Relaxed structures: P63/mmc Er(0001) on P63/mmc SrCuAs(10-10)

10 cells of Er(0001) on 3 of SrCuAs(10-10), with [5-4-10] along [1-21-3]; the film is strained by +1.0% and −2.8% in the plane and +0.8% along its normal. The learned potential PET-MAD placed the film on the substrate, for up to three pairs of terminations. DFT then relaxed up to 6 Å on each side of the interface, with the rest of the substrate held and the rest of the film rigid, and the same atoms of each slab alone.

The interface (As36Cu36Er50Sr36), relaxed in r2SCAN+rVV10:
158
Lattice="4.242 8.5123 0 -8.484 8.5123 0 0 0 50.4" pbc="T T F"
Cu -6.363 6.383 7.381
Cu -2.121 6.383 7.381
Cu 2.121 6.383 7.381
As -4.242 6.378 8.216
As 0 6.378 8.216
As -4.242 14.89 8.216
Sr -2.12 4.232 9.484
Sr -6.36 8.537 9.487
Sr -2.118 8.537 9.487
Sr 2.124 8.537 9.487
Sr -6.362 12.745 9.484
Sr -2.12 12.745 9.484
As 0.001 2.127 10.61
As -4.24 10.64 10.61
As 0.001 10.64 10.61
Cu -4.245 6.385 10.655
Cu -0.002 6.385 10.655
Cu -4.245 14.897 10.655
Cu -2.12 2.131 11.877
As -2.123 6.383 11.866
As 2.119 6.383 11.866
Cu -6.362 10.643 11.877
Cu -2.12 10.643 11.877
As -2.123 14.896 11.866
Sr 0 0 13.096
Sr -4.242 4.256 13.096
Sr 0 4.256 13.096
Sr -4.242 8.512 13.096
Sr 0 8.512 13.096
Sr -4.242 12.768 13.096
As -2.121 2.128 14.32
Cu -6.363 6.384 14.32
Cu -2.121 6.384 14.32
Cu 2.121 6.384 14.32
As -6.363 10.64 14.32
As -2.121 10.64 14.32
Cu 0 2.128 15.545
As -4.242 6.384 15.545
As 0 6.384 15.545
Cu -4.242 10.64 15.545
Cu 0 10.64 15.545
As -4.242 14.897 15.545
Sr -2.121 4.256 16.77
Sr 2.121 4.256 16.77
Sr -6.363 8.512 16.77
Sr -2.121 8.512 16.77
Sr 2.121 8.512 16.77
Sr -2.121 12.768 16.77
As 0 2.128 17.994
Cu -4.242 6.384 17.994
Cu 0 6.384 17.994
As -4.242 10.64 17.994
As 0 10.64 17.994
Cu -4.242 14.897 17.994
Cu -2.121 2.128 19.219
As -6.363 6.384 19.219
As -2.121 6.384 19.219
As 2.121 6.384 19.219
Cu -6.363 10.64 19.219
Cu -2.121 10.64 19.219
Sr 0 0 20.443
Sr -4.242 4.256 20.443
Sr 0 4.256 20.443
Sr -4.242 8.512 20.443
Sr 0 8.512 20.443
Sr -4.242 12.768 20.443
As -2.121 2.128 21.668
Cu -6.363 6.384 21.668
Cu -2.121 6.384 21.668
Cu 2.121 6.384 21.668
As -6.363 10.64 21.668
As -2.121 10.64 21.668
Cu 0 2.128 22.892
As -4.242 6.384 22.892
As 0 6.384 22.892
Cu -4.242 10.64 22.892
Cu 0 10.64 22.892
As -4.242 14.897 22.892
Sr -2.114 4.244 24.13
Sr 2.119 4.264 24.136
Sr -6.368 8.521 24.134
Sr -2.116 8.498 24.108
Sr 2.131 8.505 24.135
Sr -2.118 12.784 24.112
Cu -4.238 6.357 25.307
Cu 0.011 6.354 25.318
Cu -4.237 14.908 25.328
As -0.001 2.134 25.41
As 0.027 10.644 25.353
As -4.251 10.657 25.352
As -2.119 6.342 26.516
As -6.344 6.403 26.525
As 2.128 6.379 26.544
Cu -2.104 10.665 26.46
Cu 2.121 10.608 26.627
Cu -6.361 10.71 26.608
Sr -4.183 8.424 27.682
Sr -0.028 8.386 27.719
Sr -4.186 12.905 27.793
Sr -4.219 4.332 27.869
Sr -0.074 4.356 27.89
Sr -4.209 16.956 27.866
As -2.107 10.679 28.838
As 2.088 10.445 29.109
As -6.427 10.922 29.082
Cu -6.083 8.606 30.039
Cu -4.212 10.555 29.951
Cu -0.186 10.226 30.181
Er -0.036 2.164 31.157
Er 1.611 8.3 31.233
Er -5.984 13.052 31.246
Er -2.231 8.873 31.285
Er -2.378 12.15 31.428
Er -3.097 3.522 31.519
Er -4.614 6.579 31.492
Er -0.793 5.807 31.676
Er -3.594 15.649 31.669
Er -5.402 9.829 32.171
Er 0.014 9.756 33.901
Er 3.483 8.893 34.185
Er -1.547 3.73 34.332
Er 1.062 6.392 34.278
Er -2.498 7.112 34.252
Er -0.725 13.092 34.34
Er -4.153 13.793 34.273
Er -3.266 10.496 34.448
Er -6.792 11.483 34.369
Er -5.915 7.869 34.508
Er -0.16 2.249 37.068
Er 2.385 4.803 37.068
Er -1.008 5.654 37.068
Er -4.402 6.505 37.068
Er 1.537 8.208 37.068
Er -1.857 9.059 37.068
Er -5.25 9.91 37.068
Er 0.688 11.613 37.068
Er -2.705 12.464 37.068
Er -3.554 15.869 37.068
Er -1.601 3.701 39.979
Er 0.944 6.255 39.979
Er -2.449 7.106 39.979
Er -5.843 7.958 39.979
Er 3.489 8.809 39.979
Er 0.096 9.66 39.979
Er -3.298 10.511 39.979
Er -6.691 11.363 39.979
Er -0.753 13.065 39.979
Er -4.146 13.916 39.979
Er -0.151 2.229 42.769
Er -0.999 5.634 42.769
Er -4.393 6.485 42.769
Er 1.546 8.188 42.769
Er -1.848 9.039 42.769
Er -5.241 9.89 42.769
Er 0.698 11.593 42.769
Er -2.696 12.444 42.769
Er -6.09 13.295 42.769
Er -3.544 15.849 42.769

The strained slab of P63/mmc Er(0001) alone (Er50), relaxed in r2SCAN+rVV10:
50
Lattice="4.242 8.5123 0 -8.484 8.5123 0 0 0 25.6" pbc="T T F"
Er -0.108 2.247 7.287
Er -0.955 5.652 7.289
Er -4.35 6.502 7.286
Er 1.589 8.205 7.291
Er -1.804 9.057 7.286
Er -5.197 9.908 7.294
Er 0.741 11.611 7.289
Er -2.653 12.462 7.288
Er -6.047 13.313 7.285
Er -3.501 15.867 7.288
Er -1.57 3.713 10.019
Er 0.975 6.266 10.019
Er -2.418 7.118 10.017
Er -5.811 7.969 10.019
Er 3.521 8.82 10.019
Er 0.127 9.672 10.018
Er -3.266 10.523 10.019
Er -6.66 11.374 10.018
Er -0.721 13.077 10.018
Er -4.115 13.928 10.017
Er -0.135 2.261 12.811
Er -0.984 5.666 12.811
Er -4.377 6.517 12.811
Er 1.562 8.22 12.811
Er -1.832 9.071 12.811
Er -5.226 9.922 12.811
Er 0.713 11.625 12.811
Er -2.68 12.476 12.811
Er -6.074 13.327 12.811
Er -3.529 15.881 12.811
Er -1.576 3.713 15.721
Er 0.969 6.267 15.721
Er -2.425 7.118 15.721
Er -5.818 7.97 15.721
Er 3.514 8.821 15.721
Er 0.121 9.672 15.721
Er -3.273 10.523 15.721
Er -6.667 11.374 15.721
Er -0.728 13.077 15.721
Er -4.122 13.928 15.721
Er -0.126 2.241 18.511
Er -0.974 5.646 18.511
Er -4.368 6.497 18.511
Er 1.571 8.2 18.511
Er -1.823 9.051 18.511
Er -5.216 9.902 18.511
Er 0.722 11.604 18.511
Er -2.671 12.456 18.511
Er -6.065 13.307 18.511
Er -3.52 15.861 18.511
